Relaxed structures from a DFT study of interstitial F at the coincidence interface of C54 TiSi2(001) with Ta-terminated WC-type TaN(0001)

They can include metastable forms and reference structures, such as a clean host or a free molecule. Learned potentials proposed many of the starting structures, and made any amorphous part.

A slab (FN57Si84Ta76Ti42), relaxed in r2SCAN with the first 59 atoms held:
260
Lattice="11.873 4.1324 0 2.3153 12.3972 0 0 0 34.83" pbc="T T F"
N 11.844 4.145 13.745
N 8.96 4.377 13.738
N 6.085 4.59 13.733
N 10.556 6.762 13.746
N 7.686 6.989 13.722
N 4.837 7.207 13.717
N 1.982 7.398 13.747
N 12.201 9.172 13.735
N 6.466 9.595 13.705
N 3.54 9.807 13.711
N 9.671 14.342 13.713
N 4.454 2.196 13.775
N 1.575 2.393 13.783
N 3.201 4.788 13.755
N 9.325 9.377 13.777
N 10.945 11.767 13.788
N 8.063 11.978 13.762
N 5.159 12.203 13.761
N 12.563 14.166 13.763
Ta 7.452 3.585 15.12
Ta 4.952 8.907 15.101
Ta 4.6 3.892 15.247
Ta 1.677 4.059 15.21
Ta 11.893 5.793 15.221
Ta 8.993 6.063 15.205
Ta 6.201 6.26 15.228
Ta 3.402 6.442 15.21
Ta 10.73 8.451 15.205
Ta 7.803 8.623 15.22
Ta 2.095 9.028 15.248
Ta 12.369 10.837 15.216
Ta 6.556 11.261 15.179
Ta 3.634 11.432 15.209
Ta 11.091 13.462 15.218
Ta 8.157 13.649 15.183
Ta 2.965 1.464 15.34
Ta 9.436 11.041 15.331
Ta 12.641 15.888 15.252
Si 10.111 5.504 17.448
Si 2.297 7.098 17.423
Si 11.968 9.564 17.449
Si 7.32 9.838 17.435
Si 5.025 10.939 17.399
Si 9.688 13.972 17.405
Si 5.088 2.686 17.46
Si 5.08 5.472 17.479
Si 7.348 7.04 17.46
Si 12.4 7.008 17.458
Ti 7.539 4.386 17.619
Ti 4.884 8.118 17.614
Si 2.646 9.87 17.597
Si 12.076 15.005 17.581
Ti 2.792 4.176 17.679
Ti 9.619 8.371 17.657
Ti 11.904 12.332 17.666
Ti 2.766 12.532 17.655
Ti 7.364 12.45 17.655
Si 2.771 1.491 17.88
Si 9.625 11.016 17.877
Ta 2.973 1.469 6.51
Ta 7.47 3.642 6.504
Ta 4.588 3.86 6.507
Ta 1.707 4.078 6.51
Ta 11.966 5.819 6.509
Ta 9.086 6.036 6.504
Ta 6.204 6.253 6.501
Ta 3.323 6.47 6.504
Ta 10.701 8.429 6.508
Ta 7.821 8.647 6.503
Ta 4.939 8.864 6.5
Ta 2.058 9.081 6.504
Ta 12.316 10.82 6.508
Ta 9.436 11.039 6.509
Ta 6.555 11.258 6.506
Ta 3.674 11.475 6.506
Ta 11.05 13.43 6.507
Ta 8.169 13.648 6.508
Ta 12.666 15.823 6.506
N 4.471 2.192 7.983
N 1.591 2.411 7.985
N 11.849 4.152 7.981
N 8.969 4.368 7.977
N 6.086 4.585 7.977
N 3.206 4.802 7.981
N 10.585 6.762 7.981
N 7.704 6.979 7.975
N 4.822 7.195 7.974
N 1.941 7.413 7.979
N 12.2 9.153 7.983
N 9.32 9.373 7.981
N 6.439 9.59 7.975
N 3.556 9.807 7.976
N 10.934 11.763 7.983
N 8.055 11.981 7.982
N 5.172 12.2 7.982
N 12.549 14.155 7.98
N 9.668 14.371 7.98
Ta 2.971 1.469 9.411
Ta 7.468 3.642 9.397
Ta 4.586 3.859 9.404
Ta 1.706 4.077 9.408
Ta 11.964 5.819 9.407
Ta 9.084 6.036 9.399
Ta 6.204 6.253 9.395
Ta 3.322 6.469 9.399
Ta 10.7 8.429 9.405
Ta 7.821 8.647 9.398
Ta 4.939 8.864 9.392
Ta 2.058 9.08 9.4
Ta 12.316 10.82 9.406
Ta 9.436 11.039 9.409
Ta 6.554 11.258 9.401
Ta 3.672 11.475 9.402
Ta 11.05 13.429 9.404
Ta 8.168 13.647 9.405
Ta 12.665 15.823 9.402
N 4.823 7.195 10.845
N 6.442 9.592 10.847
N 3.555 9.808 10.849
N 4.466 2.191 10.867
N 1.59 2.409 10.869
N 11.846 4.152 10.86
N 8.968 4.368 10.852
N 6.084 4.584 10.852
N 3.205 4.799 10.859
N 10.582 6.762 10.859
N 7.703 6.98 10.851
N 1.944 7.412 10.858
N 12.2 9.154 10.862
N 9.322 9.376 10.861
N 10.935 11.761 10.865
N 8.057 11.98 10.861
N 5.171 12.204 10.863
N 12.551 14.155 10.86
N 9.668 14.368 10.855
Ta 2.965 1.468 12.335
Ta 7.467 3.639 12.291
Ta 4.583 3.855 12.313
Ta 1.704 4.075 12.317
Ta 11.957 5.819 12.316
Ta 9.082 6.037 12.303
Ta 6.2 6.252 12.294
Ta 3.327 6.464 12.304
Ta 10.699 8.433 12.312
Ta 7.825 8.654 12.299
Ta 4.942 8.866 12.281
Ta 2.059 9.081 12.308
Ta 12.321 10.821 12.314
Ta 9.443 11.039 12.332
Ta 6.557 11.261 12.303
Ta 3.67 11.477 12.304
Ta 11.054 13.424 12.311
Ta 8.168 13.643 12.307
Ta 12.662 15.821 12.311
Ti 3.791 6.249 19.617
Ti 8.613 6.256 19.618
Si 8.686 3.514 19.705
Si 6.183 4.847 19.686
Si 10.972 4.843 19.724
Si 1.403 4.875 19.695
Si 11.001 7.625 19.684
Si 6.229 7.655 19.689
Si 3.727 8.99 19.701
Ti 6.154 10.379 19.695
Si 13.292 11.801 19.723
Ti 8.565 14.521 19.713
Ti 1.462 2.146 19.805
Si 3.917 3.478 19.779
Si 8.488 9.026 19.774
Ti 10.942 10.353 19.802
Si 3.856 11.785 19.792
Si 8.531 11.79 19.831
Si 6.194 13.107 19.831
Si 10.865 13.121 19.805
Ti 13.3 14.52 19.777
Si 3.785 4.879 21.84
Si 8.55 4.88 21.834
Ti 6.202 6.247 21.834
Si 3.844 7.624 21.822
Si 8.616 7.625 21.843
Si 6.132 8.969 21.839
Si 1.447 0.726 21.901
Ti 3.849 2.13 21.915
Si 1.502 3.545 21.907
Si 6.273 3.532 21.861
Ti 1.433 6.249 21.863
Ti 10.968 6.253 21.874
Si 10.898 8.954 21.904
Ti 3.788 10.365 21.873
Ti 8.554 10.368 21.919
Si 6.195 11.743 21.894
Si 10.945 11.775 21.898
Si 13.269 13.121 21.877
Si 8.521 13.152 21.907
Ti 10.917 14.547 21.882
Si 13.319 15.913 21.886
Si 4.967 6.917 23.945
Si 0.31 1.449 24.022
Si 2.602 2.799 24.034
Si 7.372 2.812 24.022
Ti 5.016 4.188 23.983
Ti 9.776 4.2 23.992
Si 2.662 5.56 24.009
Si 7.428 5.576 23.993
Si 9.719 6.941 24.013
Ti 2.627 8.307 23.985
Ti 7.367 8.307 23.976
Ti 12.129 8.314 24.033
Si 5.026 9.7 23.964
Si 12.086 11.048 23.985
Si 2.579 11.074 24.006
Si 7.34 11.068 24.001
Ti 4.99 12.455 24.01
Ti 9.736 12.45 24.021
Si 7.389 13.849 24.003
Si 12.141 13.839 23.973
Si 9.789 9.683 24.055
Si 5.048 2.792 26.12
Si 4.985 5.591 26.098
Si 9.784 5.568 26.124
Si 2.555 6.944 26.132
Si 7.31 6.955 26.126
Ti 4.978 8.306 26.085
Si 2.669 9.701 26.128
Si 7.373 9.721 26.104
Si 12.12 9.74 26.146
Si 4.973 11.031 26.115
Ti 7.376 12.461 26.123
Ti 12.115 12.455 26.096
Si 12.121 15.171 26.106
Si 2.725 1.422 26.158
Ti 2.624 4.182 26.218
Ti 7.407 4.197 26.211
Si 12.132 6.925 26.163
Si 9.685 11.062 26.17
Ti 2.614 12.453 26.18
Si 9.802 13.835 26.157
Ti 9.752 8.293 26.276
Ti 1.515 2.114 28.243
Si 4.016 3.383 28.248
Si 8.817 3.4 28.25
Si 5.991 4.987 28.236
Ti 3.726 6.227 28.244
Ti 8.489 6.217 28.203
Si 8.339 9.059 28.209
Si 3.955 11.754 28.228
Si 1.214 4.897 28.268
Si 10.834 4.995 28.264
Si 6.131 7.644 28.284
Si 3.807 8.924 28.262
Ti 6.155 10.374 28.286
Ti 10.885 10.431 28.294
Si 8.531 11.812 28.299
Si 13.269 11.819 28.284
Si 6.203 13.09 28.313
Si 11.005 13.115 28.296
Ti 8.617 14.536 28.26
Ti 13.381 14.54 28.254
Si 11.088 7.516 28.48
F 10.576 7.808 30.042

A slab (FN57Si84Ta76Ti42), relaxed in r2SCAN with the first 59 atoms held:
260
Lattice="11.873 4.1324 0 2.3153 12.3972 0 0 0 34.83" pbc="T T F"
N 11.844 4.145 13.745
N 8.96 4.377 13.738
N 6.085 4.59 13.733
N 10.556 6.762 13.746
N 7.686 6.989 13.722
N 4.837 7.207 13.717
N 1.982 7.398 13.747
N 12.201 9.172 13.735
N 6.466 9.595 13.705
N 3.54 9.807 13.711
N 9.671 14.342 13.713
N 4.454 2.196 13.775
N 1.575 2.393 13.783
N 3.201 4.788 13.755
N 9.325 9.377 13.777
N 10.945 11.767 13.788
N 8.063 11.978 13.762
N 5.159 12.203 13.761
N 12.563 14.166 13.763
Ta 7.452 3.585 15.12
Ta 4.952 8.907 15.101
Ta 4.6 3.892 15.247
Ta 1.677 4.059 15.21
Ta 11.893 5.793 15.221
Ta 8.993 6.063 15.205
Ta 6.201 6.26 15.228
Ta 3.402 6.442 15.21
Ta 10.73 8.451 15.205
Ta 7.803 8.623 15.22
Ta 2.095 9.028 15.248
Ta 12.369 10.837 15.216
Ta 6.556 11.261 15.179
Ta 3.634 11.432 15.209
Ta 11.091 13.462 15.218
Ta 8.157 13.649 15.183
Ta 2.965 1.464 15.34
Ta 9.436 11.041 15.331
Ta 12.641 15.888 15.252
Si 10.111 5.504 17.448
Si 2.297 7.098 17.423
Si 11.968 9.564 17.449
Si 7.32 9.838 17.435
Si 5.025 10.939 17.399
Si 9.688 13.972 17.405
Si 5.088 2.686 17.46
Si 5.08 5.472 17.479
Si 7.348 7.04 17.46
Si 12.4 7.008 17.458
Ti 7.539 4.386 17.619
Ti 4.884 8.118 17.614
Si 2.646 9.87 17.597
Si 12.076 15.005 17.581
Ti 2.792 4.176 17.679
Ti 9.619 8.371 17.657
Ti 11.904 12.332 17.666
Ti 2.766 12.532 17.655
Ti 7.364 12.45 17.655
Si 2.771 1.491 17.88
Si 9.625 11.016 17.877
Ta 2.973 1.469 6.51
Ta 7.47 3.642 6.504
Ta 4.588 3.86 6.507
Ta 1.707 4.078 6.51
Ta 11.966 5.819 6.509
Ta 9.086 6.036 6.504
Ta 6.204 6.253 6.501
Ta 3.323 6.47 6.504
Ta 10.701 8.429 6.508
Ta 7.821 8.647 6.503
Ta 4.939 8.864 6.5
Ta 2.058 9.081 6.504
Ta 12.316 10.82 6.508
Ta 9.436 11.039 6.509
Ta 6.555 11.258 6.506
Ta 3.674 11.475 6.506
Ta 11.05 13.43 6.507
Ta 8.169 13.648 6.508
Ta 12.666 15.823 6.506
N 4.471 2.192 7.983
N 1.591 2.411 7.985
N 11.849 4.152 7.981
N 8.969 4.368 7.977
N 6.086 4.585 7.977
N 3.206 4.802 7.981
N 10.585 6.762 7.981
N 7.704 6.979 7.975
N 4.822 7.195 7.974
N 1.941 7.413 7.979
N 12.2 9.153 7.983
N 9.32 9.373 7.981
N 6.439 9.59 7.975
N 3.556 9.807 7.976
N 10.934 11.763 7.983
N 8.055 11.981 7.982
N 5.172 12.2 7.982
N 12.549 14.155 7.98
N 9.668 14.371 7.98
Ta 2.971 1.469 9.411
Ta 7.468 3.642 9.397
Ta 4.586 3.859 9.404
Ta 1.706 4.077 9.408
Ta 11.964 5.819 9.407
Ta 9.084 6.036 9.399
Ta 6.204 6.253 9.395
Ta 3.322 6.469 9.399
Ta 10.7 8.429 9.405
Ta 7.821 8.647 9.398
Ta 4.939 8.864 9.392
Ta 2.058 9.08 9.4
Ta 12.316 10.82 9.406
Ta 9.436 11.039 9.409
Ta 6.554 11.258 9.401
Ta 3.672 11.475 9.402
Ta 11.05 13.429 9.404
Ta 8.168 13.647 9.405
Ta 12.665 15.823 9.402
N 4.823 7.195 10.845
N 6.442 9.592 10.847
N 3.555 9.808 10.849
N 4.466 2.191 10.867
N 1.59 2.409 10.869
N 11.846 4.152 10.86
N 8.968 4.368 10.852
N 6.084 4.584 10.852
N 3.205 4.799 10.859
N 10.582 6.762 10.859
N 7.703 6.98 10.851
N 1.944 7.412 10.858
N 12.2 9.154 10.862
N 9.322 9.376 10.861
N 10.935 11.761 10.865
N 8.057 11.98 10.861
N 5.171 12.204 10.863
N 12.551 14.155 10.86
N 9.668 14.368 10.855
Ta 2.965 1.468 12.335
Ta 7.467 3.639 12.291
Ta 4.583 3.855 12.313
Ta 1.704 4.075 12.317
Ta 11.957 5.819 12.316
Ta 9.082 6.037 12.303
Ta 6.2 6.252 12.294
Ta 3.327 6.464 12.304
Ta 10.699 8.433 12.312
Ta 7.825 8.654 12.299
Ta 4.942 8.866 12.281
Ta 2.059 9.081 12.308
Ta 12.321 10.821 12.314
Ta 9.443 11.039 12.332
Ta 6.557 11.261 12.303
Ta 3.67 11.477 12.304
Ta 11.054 13.424 12.311
Ta 8.168 13.643 12.307
Ta 12.662 15.821 12.311
Ti 3.792 6.25 19.621
Ti 8.613 6.256 19.618
Si 8.687 3.514 19.704
Si 6.183 4.849 19.686
Si 10.972 4.841 19.723
Si 1.404 4.876 19.695
Si 11 7.624 19.681
Si 6.228 7.656 19.691
Si 3.728 8.99 19.705
Ti 6.155 10.379 19.696
Si 13.293 11.802 19.725
Ti 8.566 14.524 19.71
Ti 1.462 2.147 19.805
Si 3.92 3.481 19.782
Si 8.489 9.027 19.77
Ti 10.943 10.355 19.799
Si 3.856 11.783 19.792
Si 8.531 11.795 19.828
Si 6.195 13.111 19.832
Si 10.865 13.123 19.802
Ti 13.301 14.52 19.779
Si 3.783 4.879 21.847
Si 8.552 4.879 21.833
Ti 6.202 6.247 21.836
Si 3.846 7.626 21.83
Si 8.612 7.627 21.837
Si 6.133 8.97 21.841
Si 1.452 0.727 21.901
Ti 3.849 2.132 21.922
Si 1.506 3.546 21.906
Si 6.273 3.533 21.86
Ti 1.44 6.247 21.866
Ti 10.972 6.253 21.868
Si 10.901 8.955 21.897
Ti 3.789 10.366 21.877
Ti 8.552 10.372 21.909
Si 6.194 11.744 21.894
Si 10.949 11.777 21.892
Si 13.274 13.121 21.882
Si 8.52 13.155 21.9
Ti 10.92 14.546 21.88
Si 13.324 15.912 21.891
Si 0.319 1.44 24.014
Si 2.604 2.814 24.046
Si 7.375 2.815 24.013
Ti 5.021 4.193 23.988
Ti 9.777 4.202 23.995
Si 2.672 5.569 24.033
Si 7.429 5.578 23.994
Si 4.966 6.915 23.955
Si 9.721 6.94 23.994
Ti 2.629 8.306 24
Ti 7.371 8.308 23.977
Ti 12.135 8.31 24.024
Si 5.026 9.697 23.966
Si 9.792 9.695 24.025
Si 12.095 11.049 23.982
Si 2.582 11.072 24.021
Si 7.341 11.066 24.001
Ti 4.993 12.455 24.009
Ti 9.737 12.456 24.009
Si 7.389 13.841 24.003
Si 12.145 13.846 23.972
Si 5.065 2.789 26.102
Si 4.992 5.593 26.12
Si 9.778 5.586 26.126
Si 7.317 6.954 26.132
Ti 4.986 8.312 26.09
Si 7.39 9.72 26.108
Si 12.123 9.74 26.118
Si 4.991 11.023 26.107
Si 9.697 11.062 26.148
Ti 7.381 12.452 26.129
Ti 12.116 12.459 26.084
Si 9.803 13.837 26.144
Si 12.125 15.182 26.112
Si 2.724 1.422 26.151
Ti 7.406 4.199 26.202
Si 2.554 6.941 26.18
Si 12.118 6.92 26.153
Ti 9.764 8.309 26.203
Si 2.679 9.694 26.152
Ti 2.619 12.458 26.204
Ti 2.622 4.183 26.268
Ti 1.492 2.069 28.226
Si 4.032 3.297 28.204
Si 8.78 3.399 28.246
Si 6.021 4.971 28.243
Ti 8.51 6.261 28.23
Si 8.409 9.031 28.22
Si 3.97 11.664 28.226
Si 10.781 4.987 28.273
Ti 3.761 6.222 28.326
Si 11.157 7.603 28.324
Si 6.121 7.654 28.282
Si 3.836 8.915 28.301
Ti 6.198 10.37 28.285
Ti 10.903 10.384 28.261
Si 8.588 11.823 28.285
Si 13.174 11.837 28.292
Si 6.15 13.077 28.301
Si 10.962 13.082 28.285
Ti 8.622 14.529 28.257
Ti 13.364 14.53 28.26
Si 1.306 5.019 28.364
F 2.385 5.273 29.764

A slab (FN57Si84Ta76Ti42), relaxed in r2SCAN with the first 59 atoms held:
260
Lattice="11.873 4.1324 0 2.3153 12.3972 0 0 0 34.83" pbc="T T F"
N 11.844 4.145 13.745
N 8.96 4.377 13.738
N 6.085 4.59 13.733
N 10.556 6.762 13.746
N 7.686 6.989 13.722
N 4.837 7.207 13.717
N 1.982 7.398 13.747
N 12.201 9.172 13.735
N 6.466 9.595 13.705
N 3.54 9.807 13.711
N 9.671 14.342 13.713
N 4.454 2.196 13.775
N 1.575 2.393 13.783
N 3.201 4.788 13.755
N 9.325 9.377 13.777
N 10.945 11.767 13.788
N 8.063 11.978 13.762
N 5.159 12.203 13.761
N 12.563 14.166 13.763
Ta 7.452 3.585 15.12
Ta 4.952 8.907 15.101
Ta 4.6 3.892 15.247
Ta 1.677 4.059 15.21
Ta 11.893 5.793 15.221
Ta 8.993 6.063 15.205
Ta 6.201 6.26 15.228
Ta 3.402 6.442 15.21
Ta 10.73 8.451 15.205
Ta 7.803 8.623 15.22
Ta 2.095 9.028 15.248
Ta 12.369 10.837 15.216
Ta 6.556 11.261 15.179
Ta 3.634 11.432 15.209
Ta 11.091 13.462 15.218
Ta 8.157 13.649 15.183
Ta 2.965 1.464 15.34
Ta 9.436 11.041 15.331
Ta 12.641 15.888 15.252
Si 10.111 5.504 17.448
Si 2.297 7.098 17.423
Si 11.968 9.564 17.449
Si 7.32 9.838 17.435
Si 5.025 10.939 17.399
Si 9.688 13.972 17.405
Si 5.088 2.686 17.46
Si 5.08 5.472 17.479
Si 7.348 7.04 17.46
Si 12.4 7.008 17.458
Ti 7.539 4.386 17.619
Ti 4.884 8.118 17.614
Si 2.646 9.87 17.597
Si 12.076 15.005 17.581
Ti 2.792 4.176 17.679
Ti 9.619 8.371 17.657
Ti 11.904 12.332 17.666
Ti 2.766 12.532 17.655
Ti 7.364 12.45 17.655
Si 2.771 1.491 17.88
Si 9.625 11.016 17.877
Ta 2.973 1.469 6.51
Ta 7.47 3.642 6.503
Ta 4.588 3.86 6.507
Ta 1.707 4.078 6.51
Ta 11.966 5.819 6.509
Ta 9.086 6.036 6.504
Ta 6.204 6.253 6.501
Ta 3.323 6.47 6.504
Ta 10.701 8.429 6.508
Ta 7.821 8.647 6.503
Ta 4.939 8.864 6.5
Ta 2.058 9.081 6.504
Ta 12.316 10.82 6.508
Ta 9.436 11.039 6.509
Ta 6.555 11.258 6.506
Ta 3.674 11.475 6.506
Ta 11.05 13.43 6.507
Ta 8.169 13.648 6.508
Ta 12.666 15.823 6.506
N 4.471 2.192 7.983
N 1.591 2.411 7.985
N 11.849 4.152 7.981
N 8.969 4.368 7.977
N 6.086 4.585 7.977
N 3.206 4.802 7.981
N 10.585 6.762 7.981
N 7.704 6.979 7.975
N 4.822 7.195 7.974
N 1.941 7.413 7.979
N 12.2 9.153 7.983
N 9.32 9.373 7.981
N 6.439 9.59 7.975
N 3.556 9.807 7.976
N 10.934 11.763 7.983
N 8.055 11.981 7.982
N 5.172 12.2 7.981
N 12.549 14.155 7.98
N 9.668 14.371 7.98
Ta 2.971 1.469 9.411
Ta 7.468 3.642 9.397
Ta 4.586 3.858 9.404
Ta 1.707 4.077 9.408
Ta 11.964 5.819 9.407
Ta 9.084 6.036 9.399
Ta 6.204 6.253 9.395
Ta 3.322 6.469 9.399
Ta 10.7 8.429 9.405
Ta 7.821 8.647 9.398
Ta 4.939 8.864 9.392
Ta 2.058 9.08 9.4
Ta 12.316 10.82 9.406
Ta 9.436 11.039 9.409
Ta 6.554 11.258 9.401
Ta 3.672 11.475 9.402
Ta 11.05 13.429 9.404
Ta 8.168 13.647 9.405
Ta 12.665 15.823 9.402
N 4.823 7.195 10.845
N 6.442 9.592 10.847
N 3.555 9.808 10.849
N 4.466 2.191 10.867
N 1.59 2.409 10.869
N 11.846 4.152 10.86
N 8.968 4.368 10.852
N 6.084 4.584 10.852
N 3.205 4.799 10.859
N 10.582 6.762 10.859
N 7.703 6.98 10.851
N 1.944 7.412 10.858
N 12.2 9.154 10.862
N 9.322 9.376 10.861
N 10.935 11.761 10.865
N 8.057 11.98 10.861
N 5.171 12.204 10.863
N 12.551 14.155 10.86
N 9.668 14.368 10.855
Ta 2.965 1.468 12.335
Ta 7.467 3.639 12.291
Ta 4.583 3.855 12.313
Ta 1.704 4.075 12.317
Ta 11.957 5.819 12.316
Ta 9.082 6.037 12.303
Ta 6.201 6.252 12.294
Ta 3.327 6.464 12.304
Ta 10.699 8.433 12.312
Ta 7.825 8.654 12.299
Ta 4.942 8.866 12.281
Ta 2.059 9.081 12.308
Ta 12.321 10.821 12.314
Ta 9.443 11.039 12.332
Ta 6.557 11.261 12.303
Ta 3.67 11.477 12.304
Ta 11.054 13.424 12.311
Ta 8.168 13.643 12.307
Ta 12.662 15.821 12.311
Ti 3.794 6.25 19.621
Ti 8.615 6.26 19.614
Si 8.683 3.511 19.699
Si 10.973 4.839 19.714
Si 1.404 4.876 19.692
Si 6.184 4.851 19.69
Si 11.001 7.626 19.675
Si 6.232 7.658 19.698
Si 3.723 8.985 19.704
Ti 6.153 10.377 19.704
Si 13.291 11.797 19.72
Ti 8.562 14.52 19.717
Ti 1.46 2.146 19.799
Si 3.917 3.48 19.787
Si 8.486 9.027 19.78
Ti 10.941 10.354 19.8
Si 3.85 11.778 19.792
Si 8.53 11.789 19.836
Si 6.189 13.107 19.837
Si 10.861 13.118 19.802
Ti 13.296 14.516 19.766
Si 3.786 4.883 21.85
Si 8.549 4.877 21.81
Ti 6.191 6.252 21.849
Si 3.856 7.625 21.836
Si 8.602 7.628 21.848
Si 1.457 0.724 21.89
Ti 3.854 2.127 21.93
Si 1.502 3.545 21.895
Si 6.262 3.532 21.866
Ti 1.433 6.249 21.861
Ti 10.96 6.253 21.852
Si 6.125 8.968 21.864
Si 10.894 8.952 21.895
Ti 3.801 10.355 21.877
Ti 8.541 10.372 21.926
Si 6.194 11.747 21.911
Si 10.932 11.774 21.897
Si 8.512 13.148 21.922
Si 13.272 13.12 21.862
Ti 10.911 14.544 21.871
Si 13.317 15.908 21.86
Si 0.305 1.462 23.966
Si 2.608 2.818 24.031
Si 7.359 2.796 24.007
Ti 5.016 4.196 23.998
Ti 9.778 4.196 23.959
Si 7.435 5.548 23.962
Si 2.67 5.575 24.01
Si 4.964 6.944 24.009
Si 9.719 6.931 24.01
Ti 2.61 8.296 23.975
Ti 7.379 8.325 23.999
Ti 12.133 8.319 24.014
Si 5.034 9.69 24.039
Si 9.787 9.674 24.034
Si 12.085 11.043 23.973
Si 2.579 11.061 23.955
Si 7.305 11.073 24.033
Ti 4.966 12.449 24.023
Ti 9.73 12.434 24.039
Si 7.389 13.826 24.048
Si 12.128 13.824 23.951
Si 5.026 2.79 26.133
Si 9.841 5.54 26.109
Si 7.323 6.822 26.075
Si 12.101 6.931 26.137
Si 2.572 6.963 26.14
Si 2.636 9.718 26.074
Si 12.095 9.727 26.117
Ti 12.115 12.447 26.073
Ti 2.608 12.461 26.066
Si 12.121 15.168 26.054
Si 2.715 1.455 26.165
Ti 2.633 4.19 26.211
Ti 7.405 4.182 26.174
Si 5.005 5.592 26.151
Ti 9.693 8.294 26.219
Si 7.386 9.797 26.171
Si 9.659 11 26.184
Si 4.897 11.064 26.159
Ti 7.355 12.443 26.235
Si 9.812 13.846 26.164
Ti 5.038 8.307 26.267
Si 7.413 8.245 28.02
Si 8.768 3.373 28.17
Si 1.214 4.95 28.24
Ti 8.613 6.046 28.232
Si 11.044 7.555 28.249
Si 3.541 9.015 28.248
Ti 13.305 14.528 28.233
Ti 1.489 2.195 28.255
Ti 6.335 2.248 28.261
Si 4.077 3.45 28.258
Si 11.015 4.84 28.253
Si 6.043 5.129 28.313
Ti 3.664 6.168 28.273
Ti 5.977 10.373 28.298
Ti 10.923 10.41 28.27
Si 13.225 11.791 28.28
Si 3.691 11.88 28.293
Si 8.919 12.145 28.254
Si 6.007 13.133 28.331
Si 11.096 13.155 28.331
Si 5.354 7.865 29.104
F 9.037 10.833 29.388
